Relaxed point defects in CaS2Ge2 (P-3m1)

Each is one defect in a periodic cell, named by the atoms that it adds and removes. Nearby atoms may have rearranged, and its site needn't be the most stable one. Unless it was free, the lattice is the bulk crystal's, which may come from another functional.

One Ge vacancy (Ca10Ge19S20, charge +2), relaxed in r2SCAN:
49
Lattice="-6.2503 -3.6086 -8.0971 -6.2503 -3.6086 8.0971 -8.3338 7.2173 0" pbc="T T T"
S -10.353 -1.192 -6.691
S -12.542 2.445 -6.689
S -6.241 -1.185 -4.476
Ge -10.39 -1.13 -4.464
Ge -16.605 2.419 -4.457
Ge -12.57 2.403 -4.46
Ge -8.249 -2.34 -3.75
Ge -12.439 -2.405 -3.72
Ge -4.19 -2.392 -3.699
Ge -14.58 1.167 -3.692
Ge -6.24 1.179 -3.697
Ge -10.432 1.266 -3.708
S -10.443 -5.993 -1.469
S -12.495 -2.439 -1.475
S -4.194 -2.4 -1.496
S -8.208 -2.331 -1.54
S -14.601 1.197 -1.469
S -10.434 1.177 -1.487
S -6.238 1.162 -1.494
S -8.357 4.665 -1.534
Ca -14.717 -3.542 -0.22
Ca -10.28 -3.522 -0.215
Ca -16.674 0.01 -0.013
Ca -12.514 -0.008 -0.031
Ca -8.345 0.027 -0.002
Ca -4.161 -0.011 -0.007
Ca -14.582 3.595 -0.004
Ca -10.447 3.585 -0.018
Ca -6.254 3.585 -0.001
S -8.416 -4.785 1.412
S -14.577 -1.285 1.39
S -10.444 -1.269 1.408
S -6.258 -1.199 1.421
S -2.035 -1.17 1.411
S -12.521 2.4 1.418
S -8.341 2.419 1.431
Ge -8.358 -4.783 3.64
Ge -10.39 -1.266 3.636
Ge -14.599 -1.24 3.616
Ge -6.225 -1.194 3.642
Ge -12.495 2.427 3.643
Ge -8.328 2.368 3.658
Ge -14.571 1.187 4.334
Ge -10.429 1.173 4.347
Ge -8.276 -2.388 4.397
Ge -4.131 -2.356 4.381
S -8.3 -2.413 6.641
S -10.53 1.246 6.579
Ca -14.575 3.424 7.883

One Ge vacancy (Ca10Ge19S20, charge -2), loosely relaxed in r2SCAN:
49
Lattice="-6.2503 -3.6086 -8.0971 -6.2503 -3.6086 8.0971 -8.3338 7.2173 0" pbc="T T T"
S -12.495 2.367 -6.653
S -10.398 -1.191 -6.644
Ge -8.222 -4.685 -4.405
Ge -10.228 -1.175 -4.404
Ge -12.517 2.47 -4.394
Ge -4.659 -2.28 -3.754
Ge -12.404 -2.4 -3.711
Ge -7.873 -2.151 -3.711
Ge -6.379 0.766 -3.726
Ge -14.555 1.167 -3.726
Ge -10.409 1.257 -3.734
S -12.472 -2.378 -1.481
S -8.308 -2.382 -1.48
S -4.219 -2.408 -1.46
S -18.698 1.185 -1.48
S -14.585 1.192 -1.469
S -10.42 1.219 -1.471
S -8.329 4.857 -1.454
S -6.276 1.185 -1.448
Ca -10.439 3.646 -0.056
Ca -6.265 -3.602 -0.002
Ca -16.656 -0.031 0.011
Ca -12.496 0.007 -0.002
Ca -8.339 -0.002 -0.001
Ca -4.188 -0.006 -0.017
Ca -6.249 3.59 -0.022
Ca -12.483 -7.116 0.059
Ca -14.459 -3.662 0.077
Ca -10.48 -3.661 0.05
S -8.362 2.426 1.446
S -12.465 -4.825 1.488
S -14.574 -1.188 1.46
S -10.422 -1.207 1.464
S -6.261 -1.198 1.485
S -2.084 -1.187 1.455
S -16.665 2.387 1.46
S -12.491 2.422 1.454
Ge -8.512 -4.856 3.706
Ge -10.539 -1.343 3.71
Ge -14.514 -1.215 3.726
Ge -6.236 -1.206 3.719
Ge -12.499 2.44 3.698
Ge -8.308 2.353 3.686
Ge -8.377 -2.437 4.381
Ge -4.102 -2.347 4.39
Ge -10.452 1.103 4.415
Ge -14.671 1.229 4.402
S -8.345 -2.428 6.618
S -10.364 1.151 6.65

One Ge vacancy (Ca10Ge19S20, charge -4), loosely relaxed in r2SCAN:
49
Lattice="-6.2503 -3.6086 -8.0971 -6.2503 -3.6086 8.0971 -8.3338 7.2173 0" pbc="T T T"
S -10.425 -1.19 -6.649
S -12.496 2.381 -6.65
Ge -8.306 -4.667 -4.374
Ge -10.283 -1.23 -4.375
Ge -12.518 2.55 -4.378
Ge -4.619 -2.131 -3.755
Ge -12.445 -2.354 -3.737
Ge -7.871 -2.12 -3.72
Ge -6.252 0.708 -3.734
Ge -14.571 1.225 -3.744
Ge -10.442 1.23 -3.75
S -12.505 -2.376 -1.484
S -18.707 1.159 -1.486
S -14.579 1.195 -1.471
S -10.416 1.215 -1.471
S -8.375 -2.42 -1.421
S -4.192 -2.402 -1.438
S -6.254 1.189 -1.432
S -8.318 4.84 -1.449
Ca -10.469 -3.653 0.035
Ca -6.279 -3.579 -0.015
Ca -16.655 -0.015 0.011
Ca -12.491 -0.005 -0.003
Ca -8.325 -0.028 -0.013
Ca -4.175 -0.004 -0.004
Ca -10.442 3.642 -0.042
Ca -6.245 3.587 -0.02
Ca -12.497 -7.117 0.056
Ca -14.478 -3.677 0.068
S -12.464 -4.811 1.432
S -12.505 2.407 1.449
S -8.369 2.419 1.439
S -14.572 -1.201 1.462
S -10.411 -1.187 1.461
S -6.247 -1.192 1.496
S -16.642 2.388 1.457
S -10.421 6.01 1.45
Ge -14.493 -1.302 3.741
Ge -10.538 -1.308 3.731
Ge -16.805 2.318 3.73
Ge -12.527 2.378 3.711
Ge -8.347 2.402 3.697
Ge -6.236 -1.2 3.751
Ge -8.344 -2.434 4.345
Ge -14.626 1.158 4.388
Ge -10.424 1.153 4.394
Ge -12.425 4.818 4.361
S -8.348 -2.432 6.605
S -10.368 1.17 6.651

One Ge vacancy (Ca10Ge19S20, charge +1, atomic moments summing to 0.6 μB), relaxed in r2SCAN:
49
Lattice="-6.2503 -3.6086 -8.0971 -6.2503 -3.6086 8.0971 -8.3338 7.2173 0" pbc="T T T"
S -10.359 -1.195 -6.681
S -12.537 2.444 -6.684
S -6.237 -1.172 -4.475
Ge -10.391 -1.16 -4.438
Ge -16.623 2.416 -4.441
Ge -12.554 2.425 -4.443
Ge -8.261 -2.355 -3.775
Ge -12.464 -2.407 -3.73
Ge -4.197 -2.362 -3.719
Ge -14.576 1.178 -3.709
Ge -10.436 1.24 -3.725
Ge -6.232 1.176 -3.712
S -10.444 -5.997 -1.467
S -12.496 -2.444 -1.473
S -4.183 -2.391 -1.497
S -8.215 -2.331 -1.544
S -14.595 1.195 -1.473
S -10.436 1.181 -1.491
S -6.235 1.173 -1.495
S -8.355 4.671 -1.538
Ca -14.722 -3.543 -0.211
Ca -10.266 -3.522 -0.213
Ca -16.67 0.009 -0.015
Ca -12.51 -0.01 -0.029
Ca -8.341 0.026 -0.012
Ca -4.162 -0.009 -0.009
Ca -14.577 3.6 -0.016
Ca -10.445 3.585 -0.019
Ca -6.253 3.584 -0.001
S -8.401 -4.793 1.417
S -14.572 -1.285 1.394
S -10.436 -1.267 1.414
S -6.256 -1.201 1.423
S -2.04 -1.176 1.414
S -12.521 2.399 1.418
S -8.336 2.415 1.44
Ge -14.594 -1.245 3.63
Ge -8.348 -4.786 3.659
Ge -10.394 -1.242 3.652
Ge -6.222 -1.19 3.652
Ge -12.508 2.421 3.655
Ge -8.325 2.38 3.68
Ge -14.584 1.176 4.316
Ge -10.439 1.186 4.325
Ge -8.282 -2.388 4.381
Ge -4.142 -2.381 4.372
S -8.301 -2.408 6.636
S -10.525 1.245 6.571
Ca -14.578 3.422 7.89

One Ge vacancy (Ca10Ge19S20, charge -1, atomic moments summing to 0.6 μB), loosely relaxed in r2SCAN:
49
Lattice="-6.2503 -3.6086 -8.0971 -6.2503 -3.6086 8.0971 -8.3338 7.2173 0" pbc="T T T"
S -12.499 2.382 -6.655
S -10.411 -1.19 -6.647
Ge -8.275 -4.757 -4.412
Ge -10.319 -1.166 -4.414
Ge -12.536 2.459 -4.413
Ge -12.441 -2.411 -3.692
Ge -8.105 -2.294 -3.691
Ge -4.478 -2.292 -3.745
Ge -6.299 0.93 -3.747
Ge -14.565 1.165 -3.723
Ge -10.427 1.253 -3.714
S -12.474 -2.378 -1.468
S -8.353 -2.423 -1.459
S -4.205 -2.4 -1.474
S -18.708 1.189 -1.469
S -14.581 1.187 -1.474
S -10.417 1.217 -1.465
S -6.268 1.178 -1.481
S -8.329 4.874 -1.443
Ca -16.655 -0.029 -0.003
Ca -12.497 0.009 0
Ca -8.335 -0.008 -0.01
Ca -4.175 0 -0.013
Ca -14.588 3.604 -0.007
Ca -10.427 3.637 -0.036
Ca -6.247 3.598 -0.027
Ca -12.491 -7.09 0.071
Ca -14.458 -3.665 0.077
Ca -10.498 -3.666 0.076
S -8.344 2.413 1.44
S -12.473 -4.805 1.543
S -14.577 -1.186 1.459
S -10.413 -1.193 1.45
S -6.249 -1.205 1.463
S -2.082 -1.194 1.45
S -16.653 2.385 1.451
S -12.486 2.415 1.456
Ge -8.434 -4.833 3.686
Ge -10.471 -1.28 3.685
Ge -14.55 -1.214 3.704
Ge -6.231 -1.206 3.694
Ge -12.492 2.414 3.696
Ge -8.315 2.358 3.679
Ge -8.348 -2.421 4.386
Ge -4.129 -2.383 4.407
Ge -10.429 1.131 4.42
Ge -14.636 1.225 4.422
S -8.346 -2.417 6.618
S -10.359 1.153 6.654

One Ge vacancy (Ca10Ge19S20, charge -3, atomic moments summing to 0.6 μB), loosely relaxed in r2SCAN:
49
Lattice="-6.2503 -3.6086 -8.0971 -6.2503 -3.6086 8.0971 -8.3338 7.2173 0" pbc="T T T"
S -12.493 2.376 -6.651
S -10.412 -1.189 -6.644
Ge -8.26 -4.684 -4.394
Ge -10.267 -1.192 -4.388
Ge -12.518 2.518 -4.387
Ge -4.651 -2.199 -3.752
Ge -12.427 -2.383 -3.723
Ge -7.894 -2.147 -3.723
Ge -6.315 0.726 -3.727
Ge -14.556 1.196 -3.737
Ge -10.425 1.253 -3.743
S -12.487 -2.379 -1.481
S -8.339 -2.4 -1.456
S -18.7 1.174 -1.482
S -14.58 1.194 -1.471
S -10.419 1.218 -1.472
S -8.321 4.85 -1.452
S -4.205 -2.401 -1.447
S -6.262 1.186 -1.438
Ca -10.439 3.645 -0.052
Ca -10.471 -3.657 0.044
Ca -6.268 -3.591 -0.009
Ca -16.653 -0.023 0.012
Ca -12.492 0.001 -0.002
Ca -8.332 -0.011 -0.008
Ca -4.18 -0.004 -0.009
Ca -6.246 3.589 -0.022
Ca -12.487 -7.117 0.057
Ca -14.467 -3.669 0.075
S -2.084 -1.196 1.449
S -8.365 2.425 1.443
S -12.462 -4.819 1.462
S -14.571 -1.195 1.464
S -10.414 -1.198 1.461
S -6.254 -1.194 1.488
S -16.652 2.388 1.457
S -12.495 2.416 1.454
Ge -8.499 -4.883 3.718
Ge -14.498 -1.258 3.737
Ge -10.543 -1.334 3.719
Ge -6.241 -1.207 3.733
Ge -12.514 2.414 3.706
Ge -8.33 2.376 3.692
Ge -8.364 -2.44 4.366
Ge -10.439 1.122 4.402
Ge -14.648 1.197 4.394
Ge -12.432 4.849 4.376
S -8.344 -2.429 6.615
S -10.364 1.16 6.648

One interstitial Ca atom (Ca11Ge20S20, charge +2), relaxed in r2SCAN:
51
Lattice="-6.2503 -3.6086 -8.0971 -6.2503 -3.6086 8.0971 -8.3338 7.2173 0" pbc="T T T"
S -10.393 -1.196 -6.633
S -12.487 2.405 -6.632
Ca -6.233 -3.596 -5.504
Ge -10.442 -1.237 -4.414
Ge -16.794 2.313 -4.357
Ge -6.258 -1.027 -4.321
Ge -12.355 2.323 -4.315
Ge -12.5 -2.415 -3.677
Ge -8.368 -2.379 -3.629
Ge -4.096 -2.36 -3.626
Ge -14.556 1.138 -3.634
Ge -10.292 1.131 -3.647
S -12.498 -2.423 -1.455
S -18.658 1.243 -1.49
S -8.321 4.689 -1.507
S -8.32 -2.394 -1.423
S -14.572 1.206 -1.427
S -10.398 1.171 -1.438
S -6.26 1.199 -1.441
S -12.483 4.813 -1.416
Ca -14.602 -3.595 -0.031
Ca -10.408 -3.581 -0.003
Ca -6.251 -3.609 0.024
Ca -16.631 -0.012 0.001
Ca -12.498 -0.012 -0.004
Ca -8.329 0.01 0.039
Ca -4.186 0.019 -0.004
Ca -10.408 3.57 -0.003
Ca -6.23 3.579 0.009
S -8.358 -4.824 1.438
S -14.572 -1.233 1.442
S -10.434 -1.194 1.447
S -6.231 -1.195 1.445
S -12.492 2.407 1.436
S -10.392 6.027 1.428
S -12.505 -4.799 1.461
S -8.323 2.429 1.471
Ge -8.318 -4.786 3.661
Ge -14.582 -1.186 3.657
Ge -10.396 -1.161 3.664
Ge -6.291 -1.189 3.664
Ge -12.504 2.353 3.655
Ge -8.333 2.377 3.693
Ge -8.345 -2.382 4.354
Ge -12.472 -2.255 4.447
Ge -14.583 1.196 4.356
Ge -10.405 1.223 4.416
Ge -12.597 4.746 4.386
S -8.416 -2.365 6.589
S -10.439 1.206 6.641
Ca -14.587 3.589 7.556

One interstitial S atom (Ca10Ge20S21, charge +2), loosely relaxed in r2SCAN:
51
Lattice="-6.2503 -3.6086 -8.0971 -6.2503 -3.6086 8.0971 -8.3338 7.2173 0" pbc="T T T"
S -12.486 2.306 -6.779
S -10.418 -1.096 -6.667
Ge -6.676 -1.15 -4.677
Ge -12.689 2.085 -4.62
Ge -10.598 -1.148 -4.456
Ge -8.436 -4.836 -4.422
S -5.465 -3.064 -3.95
Ge -12.582 -2.418 -3.718
Ge -8.598 -2.428 -3.721
Ge -14.77 1.044 -3.7
Ge -6.261 1.16 -3.747
Ge -10.451 1.264 -3.687
Ge -11.894 5.012 -3.211
S -12.505 -2.401 -1.504
S -8.354 -2.392 -1.518
S -6.194 1.072 -1.531
S -18.746 1.201 -1.48
S -14.559 1.164 -1.499
S -10.421 1.245 -1.475
S -8.388 4.768 -1.499
S -12.287 4.855 -1.121
Ca -6.256 3.528 -0.158
Ca -14.641 -3.56 -0.145
Ca -10.437 -3.582 -0.075
Ca -16.653 -0.021 -0.059
Ca -8.328 -0.023 -0.062
Ca -14.626 3.581 -0.081
Ca -12.49 -0.01 -0.036
Ca -4.123 0.09 0.145
Ca -10.293 3.536 0.193
S -12.588 -4.76 1.271
S -8.415 -4.843 1.432
S -14.588 -1.202 1.404
S -10.411 -1.205 1.396
S -6.248 -1.236 1.406
S -8.203 2.319 1.442
S -12.55 2.405 1.414
S -10.342 6.037 1.473
Ge -10.465 -1.256 3.611
Ge -14.613 -1.227 3.619
Ge -6.262 -1.186 3.626
Ge -12.49 2.389 3.633
Ge -16.344 2.559 3.583
Ge -8.425 2.288 3.655
Ge -10.481 1.142 4.33
Ge -4.221 -2.438 4.394
Ge -8.336 -2.305 4.389
Ge -14.458 1.138 4.387
S -8.363 -2.424 6.598
S -10.478 1.216 6.55
Ca -14.581 3.59 8.011

One interstitial S atom (Ca10Ge20S21, charge -2), relaxed in r2SCAN:
51
Lattice="-6.2503 -3.6086 -8.0971 -6.2503 -3.6086 8.0971 -8.3338 7.2173 0" pbc="T T T"
S -12.118 2.183 -6.69
S -10.383 -1.267 -6.637
S -6.248 -3.6 -5.485
Ge -6.269 -1.394 -4.523
Ge -16.547 2.472 -4.467
Ge -12.654 2.511 -4.515
Ge -10.478 -1.128 -4.391
Ge -6.246 1.088 -3.752
Ge -12.491 -2.417 -3.717
Ge -10.495 1.297 -3.736
Ge -8.434 -2.35 -3.644
Ge -4.057 -2.333 -3.649
Ge -14.569 1.111 -3.639
S -12.513 -2.431 -1.476
S -10.41 1.144 -1.47
S -6.249 1.188 -1.484
S -10.414 -6 -1.447
S -8.301 -2.37 -1.405
S -14.513 1.197 -1.399
S -12.475 4.8 -1.412
S -8.343 4.779 -1.43
Ca -10.379 -3.564 -0.022
Ca -14.657 -3.544 -0.019
Ca -12.46 -0.056 0.019
Ca -8.32 0.045 -0.002
Ca -4.216 -0.01 -0.016
Ca -16.624 0.053 -0.016
Ca -10.434 3.518 -0.014
Ca -6.224 3.548 -0.038
Ca -14.567 3.613 0.04
S -12.519 -4.365 1.401
S -10.788 5.77 1.444
S -8.345 -4.785 1.486
S -10.349 -1.156 1.458
S -6.311 -1.193 1.461
S -14.57 -1.138 1.452
S -12.535 2.332 1.458
S -8.318 2.439 1.466
Ge -14.58 -1.244 3.696
Ge -10.445 -1.245 3.7
Ge -6.2 -1.213 3.703
Ge -8.353 2.333 3.714
Ge -12.49 2.407 3.701
Ge -16.569 2.455 3.738
Ge -8.293 -2.351 4.414
Ge -14.52 1.171 4.419
Ge -10.429 1.163 4.372
Ge -12.4 4.839 4.382
S -10.453 1.247 6.611
S -8.353 -2.387 6.662
Ca -6.244 -3.598 8.063

One interstitial S atom (Ca10Ge20S21, charge -4), loosely relaxed in r2SCAN:
51
Lattice="-6.2503 -3.6086 -8.0971 -6.2503 -3.6086 8.0971 -8.3338 7.2173 0" pbc="T T T"
S -10.462 -1.157 -6.609
S -12.503 2.496 -6.633
Ge -12.226 3.268 -4.508
Ge -6.572 -1.332 -4.319
Ge -10.605 -1.034 -4.327
Ge -16.279 2.113 -4.342
Ge -8.518 2.405 -4.316
Ge -8.728 -2.579 -3.766
Ge -12.548 -2.436 -3.752
Ge -3.989 -1.598 -3.767
Ge -14.191 0.732 -3.731
Ge -6.523 1.117 -3.676
Ge -10.748 1.407 -3.714
S -14.295 3.445 -3.654
S -12.504 -2.467 -1.474
S -8.43 -2.393 -1.484
S -3.914 -2.199 -1.535
S -18.738 1.198 -1.506
S -8.286 4.821 -1.464
S -14.6 0.942 -1.442
S -6.273 1.191 -1.419
S -10.517 1.251 -1.445
Ca -14.484 3.572 -0.429
Ca -12.494 -7.177 -0.032
Ca -10.409 -3.655 0.017
Ca -14.602 -3.611 0.016
Ca -16.688 -0.009 -0.021
Ca -8.377 -0.035 -0.02
Ca -10.393 3.634 0.028
Ca -12.534 -0.044 0.051
Ca -4.114 0.036 0.071
Ca -6.298 3.601 0.09
S -6.225 -1.259 1.383
S -12.528 2.417 1.428
S -16.523 2.48 1.401
S -12.529 -4.815 1.504
S -10.459 -1.256 1.47
S -14.64 -1.22 1.51
S -8.382 2.305 1.491
S -10.314 6.009 1.479
Ge -6.018 -1.164 3.648
Ge -8.021 -4.498 3.65
Ge -10.56 -1.521 3.73
Ge -12.508 2.33 3.701
Ge -8.525 2.02 3.754
Ge -8.182 -2.145 4.321
Ge -12.327 4.767 4.304
Ge -10.578 0.875 4.382
Ge -14.566 1.184 4.371
S -8.305 -2.363 6.596
S -10.49 1.124 6.639

One interstitial S atom (Ca10Ge20S21, charge +1, atomic moments summing to 0.6 μB), loosely relaxed in r2SCAN:
51
Lattice="-6.2503 -3.6086 -8.0971 -6.2503 -3.6086 8.0971 -8.3338 7.2173 0" pbc="T T T"
Ca -6.224 -3.578 -8.029
S -10.422 -1.195 -6.684
S -12.415 2.342 -6.652
Ge -6.809 -0.968 -4.672
Ge -10.609 -1.284 -4.475
Ge -12.393 2.135 -4.448
Ge -16.711 2.345 -4.419
S -5.749 -2.852 -4.138
Ge -12.637 -2.477 -3.721
Ge -8.621 -2.479 -3.717
Ge -10.31 1.063 -3.687
Ge -14.597 1.153 -3.703
Ge -6.281 1.264 -3.707
Ge -11.988 4.55 -3.494
S -10.433 -6.007 -1.465
S -12.51 -2.4 -1.512
S -8.382 -2.388 -1.515
S -6.218 1.139 -1.491
S -14.563 1.174 -1.481
S -10.384 1.175 -1.47
S -8.323 4.84 -1.467
S -12.269 4.777 -1.328
Ca -14.686 -3.529 -0.159
Ca -14.566 3.613 -0.121
Ca -6.246 3.582 -0.074
Ca -10.434 -3.582 -0.045
Ca -16.665 0.024 -0.03
Ca -12.494 -0.003 -0.017
Ca -8.311 -0.027 -0.025
Ca -4.118 0.003 0.003
Ca -10.304 3.549 0.09
S -12.658 -4.611 1.261
S -8.348 -4.787 1.425
S -14.6 -1.176 1.421
S -10.407 -1.194 1.411
S -6.224 -1.231 1.406
S -8.238 2.348 1.443
S -12.519 2.422 1.417
S -10.392 6.003 1.46
Ge -6.277 -1.26 3.634
Ge -14.606 -1.189 3.647
Ge -10.429 -1.243 3.632
Ge -16.523 2.445 3.634
Ge -12.507 2.364 3.64
Ge -8.409 2.367 3.665
Ge -10.46 1.169 4.343
Ge -8.354 -2.403 4.399
Ge -14.527 1.189 4.402
Ge -12.525 4.758 4.401
S -8.311 -2.407 6.616
S -10.501 1.261 6.567

Ca in place of one Ge atom (Ca11Ge19S20, charge +2), loosely relaxed in r2SCAN:
50
Lattice="-6.2503 -3.6086 -8.0971 -6.2503 -3.6086 8.0971 -8.3338 7.2173 0" pbc="T T T"
S -10.377 -1.277 -6.66
S -12.495 2.352 -6.718
Ge -12.41 2.324 -4.501
Ge -16.459 2.429 -4.452
Ge -10.554 -1.132 -4.436
Ge -12.581 -2.369 -3.693
Ge -14.457 1.168 -3.705
Ge -10.273 1.261 -3.722
Ge -12.127 4.629 -3.718
Ge -9.456 -3.082 -3.255
Ca -6.571 -1.671 -3.184
S -6.273 0.797 -1.892
S -14.571 1.219 -1.486
S -10.38 1.219 -1.51
S -8.303 4.648 -1.489
S -12.611 4.718 -1.518
S -10.481 -5.945 -1.381
S -12.44 -2.437 -1.442
S -8.381 -2.533 -1.327
Ca -8.324 7.029 -0.163
Ca -16.701 0.012 -0.095
Ca -12.481 0.021 -0.069
Ca -4.151 -0.036 -0.065
Ca -8.318 0.034 -0.019
Ca -6.184 3.527 -0.042
Ca -10.419 3.587 0.02
Ca -14.546 -3.547 0.105
Ca -14.596 3.504 0.165
Ca -10.503 -3.583 0.293
S -6.236 -1.196 1.42
S -2.071 -1.174 1.421
S -14.629 -1.072 1.352
S -10.354 -1.067 1.422
S -8.289 2.426 1.428
S -16.719 2.352 1.517
S -12.452 2.394 1.497
S -12.534 -3.95 2.55
Ge -10.303 -1.051 3.644
Ge -14.571 -1.019 3.563
Ge -8.226 -4.71 3.73
Ge -6.207 -1.147 3.666
Ge -8.348 2.42 3.666
Ge -12.441 2.509 3.726
Ge -12.444 -2.171 4.005
Ge -8.278 -2.312 4.444
Ge -14.513 1.317 4.392
Ge -10.391 1.29 4.418
Ge -4.084 -2.274 4.458
S -10.367 1.158 6.647
S -8.288 -2.364 6.688

Ca in place of one Ge atom (Ca11Ge19S20, charge +4), loosely relaxed in r2SCAN:
50
Lattice="-6.2503 -3.6086 -8.0971 -6.2503 -3.6086 8.0971 -8.3338 7.2173 0" pbc="T T T"
S -10.392 -1.197 -6.683
S -12.537 2.413 -6.732
S -5.496 -0.766 -4.927
Ge -10.533 -1.044 -4.48
Ge -16.668 2.268 -4.471
Ge -12.475 2.534 -4.528
Ge -12.178 4.952 -3.847
Ge -12.494 -2.413 -3.67
Ge -14.481 1.301 -3.687
Ge -10.374 1.343 -3.712
Ge -9.048 -2.763 -3.614
Ca -6.557 -1.401 -2.587
S -4.279 -2.389 -1.607
S -6.28 1.072 -1.612
S -14.603 1.239 -1.486
S -10.44 1.208 -1.51
S -8.374 4.593 -1.546
S -10.486 -5.971 -1.443
S -8.639 -2.561 -1.419
S -12.491 -2.471 -1.442
Ca -14.738 -3.559 -0.227
Ca -16.692 -0.016 -0.083
Ca -12.531 -0.005 -0.08
Ca -4.134 0.008 0.037
Ca -10.482 3.59 -0.01
Ca -6.28 3.554 -0.001
Ca -8.476 0.061 0.113
Ca -14.641 3.499 0.139
Ca -10.579 -3.702 0.28
S -14.594 -1.275 1.333
S -10.489 -1.201 1.446
S -6.29 -1.193 1.378
S -12.513 2.38 1.431
S -10.392 6.027 1.415
S -16.71 2.333 1.453
S -8.364 2.452 1.46
Ge -14.496 -1.244 3.53
Ge -6.197 -1.166 3.621
Ge -10.198 -1.042 3.642
Ge -12.407 2.391 3.646
Ge -16.377 2.494 3.644
Ge -8.264 2.514 3.68
Ge -12.252 -2.21 4.247
Ge -14.414 1.133 4.346
Ge -8.209 -2.35 4.4
Ge -10.305 1.315 4.371
Ge -12.535 4.782 4.423
S -8.305 -2.434 6.631
S -10.562 1.207 6.574
Ca -14.584 3.369 7.855

Ca in place of one Ge atom (Ca11Ge19S20, charge -2), loosely relaxed in r2SCAN:
50
Lattice="-6.2503 -3.6086 -8.0971 -6.2503 -3.6086 8.0971 -8.3338 7.2173 0" pbc="T T T"
S -12.475 2.381 -6.663
S -10.444 -1.147 -6.644
Ge -8.406 -4.852 -4.401
Ge -10.445 -1.309 -4.398
Ge -12.404 2.388 -4.414
Ge -8.325 -2.448 -3.874
Ge -4.187 -2.411 -3.895
Ge -12.553 -2.393 -3.718
Ge -10.369 1.12 -3.728
Ge -14.554 1.259 -3.723
Ca -6.28 -1.212 -2.524
S -12.494 -2.382 -1.485
S -18.717 1.172 -1.491
S -14.57 1.218 -1.47
S -10.405 1.208 -1.473
S -8.399 -2.443 -1.415
S -6.267 1.243 -1.429
S -12.477 4.802 -1.43
S -8.325 4.859 -1.449
Ca -16.661 -0.017 -0.025
Ca -12.5 -0.006 -0.026
Ca -10.408 3.62 -0.027
Ca -6.244 3.631 -0.024
Ca -12.488 -7.099 0.067
Ca -14.463 -3.658 0.081
Ca -10.503 -3.671 0.073
Ca -8.398 0.033 0.101
Ca -4.097 0.055 0.092
Ca -14.579 3.546 0.099
S -12.488 -4.817 1.441
S -14.592 -1.157 1.442
S -6.244 -1.191 1.446
S -10.4 5.976 1.449
S -10.44 -1.177 1.463
S -16.648 2.374 1.454
S -12.456 2.376 1.467
S -8.339 2.456 1.464
Ge -14.579 -1.169 3.694
Ge -6.288 -1.214 3.708
Ge -10.462 -1.106 3.712
Ge -16.667 2.374 3.706
Ge -12.522 2.36 3.717
Ge -8.346 2.466 3.713
Ge -12.486 -2.392 4.222
Ge -8.389 -2.406 4.36
Ge -14.605 1.216 4.408
Ge -10.389 1.268 4.417
Ge -12.525 4.751 4.374
S -8.349 -2.418 6.602
S -10.351 1.17 6.651

Ca in place of one Ge atom (Ca11Ge19S20, charge +1, atomic moments summing to 0.6 μB), loosely relaxed in r2SCAN:
50
Lattice="-6.2503 -3.6086 -8.0971 -6.2503 -3.6086 8.0971 -8.3338 7.2173 0" pbc="T T T"
S -10.37 -1.275 -6.666
S -12.495 2.349 -6.706
Ge -12.384 2.33 -4.471
Ge -10.418 -1.176 -4.419
Ge -16.506 2.405 -4.427
Ge -12.254 4.693 -3.763
Ge -12.512 -2.366 -3.703
Ge -14.456 1.186 -3.709
Ge -10.291 1.219 -3.742
Ca -6.64 -1.624 -3.196
Ge -9.532 -3.147 -3.126
S -6.266 0.835 -1.892
S -4.304 -2.483 -1.507
S -14.59 1.232 -1.48
S -10.376 1.224 -1.515
S -8.301 4.647 -1.485
S -10.465 -5.965 -1.413
S -12.48 -2.405 -1.435
S -8.351 -2.455 -1.275
Ca -16.709 0.012 -0.086
Ca -12.484 0.043 -0.072
Ca -4.139 -0.038 -0.075
Ca -8.314 0.071 -0.002
Ca -6.185 3.529 -0.027
Ca -10.452 3.611 -0.003
Ca -14.549 -3.543 0.107
Ca -10.496 -3.562 0.249
Ca -14.602 3.526 0.164
S -14.634 -1.066 1.347
S -6.229 -1.171 1.423
S -10.354 -1.055 1.416
S -2.058 -1.149 1.423
S -8.315 2.459 1.433
S -16.731 2.362 1.509
S -12.465 2.396 1.491
S -12.567 -3.905 2.508
Ge -14.596 -1.053 3.564
Ge -10.259 -1.078 3.641
Ge -8.24 -4.757 3.737
Ge -6.158 -1.166 3.672
Ge -12.446 2.429 3.73
Ge -8.31 2.424 3.678
Ge -12.435 -2.144 3.986
Ge -8.231 -2.351 4.433
Ge -14.519 1.269 4.384
Ge -10.359 1.263 4.412
Ge -12.396 4.83 4.41
S -10.375 1.155 6.646
S -8.265 -2.366 6.685
Ca -14.556 3.416 7.941

Ca in place of one Ge atom (Ca11Ge19S20, charge +3, atomic moments summing to 0.5 μB), loosely relaxed in r2SCAN:
50
Lattice="-6.2503 -3.6086 -8.0971 -6.2503 -3.6086 8.0971 -8.3338 7.2173 0" pbc="T T T"
S -10.387 -1.2 -6.662
S -12.534 2.412 -6.732
Ge -12.463 2.483 -4.518
Ge -10.596 -1.12 -4.446
Ge -16.692 2.262 -4.45
Ge -12.168 4.915 -3.854
Ge -12.569 -2.378 -3.687
Ge -14.513 1.294 -3.697
Ge -10.367 1.257 -3.722
Ge -8.934 -2.72 -3.608
Ca -6.579 -1.403 -2.652
S -4.28 -2.375 -1.616
S -6.266 1.078 -1.623
S -14.604 1.239 -1.483
S -10.426 1.211 -1.504
S -8.369 4.62 -1.538
S -10.481 -5.985 -1.441
S -12.508 -2.468 -1.446
S -8.587 -2.536 -1.358
Ca -14.739 -3.558 -0.204
Ca -16.687 -0.017 -0.078
Ca -12.527 0.002 -0.084
Ca -4.139 0.014 0.042
Ca -10.48 3.6 -0.015
Ca -6.278 3.551 0.004
Ca -8.459 0.045 0.098
Ca -14.644 3.517 0.119
Ca -10.548 -3.678 0.224
S -14.585 -1.269 1.339
S -10.484 -1.184 1.442
S -6.281 -1.189 1.385
S -2.062 -1.176 1.427
S -16.702 2.333 1.447
S -12.521 2.389 1.43
S -8.376 2.445 1.449
S -11.692 -4.351 3.15
Ge -14.519 -1.264 3.547
Ge -6.169 -1.144 3.63
Ge -10.177 -1.039 3.639
Ge -16.391 2.49 3.642
Ge -12.466 2.385 3.658
Ge -8.319 2.503 3.682
Ge -12.243 -2.18 4.237
Ge -14.445 1.118 4.342
Ge -8.175 -2.342 4.405
Ge -10.357 1.322 4.359
Ge -12.513 4.759 4.413
S -8.308 -2.429 6.643
S -10.559 1.202 6.575
Ca -14.587 3.39 7.883
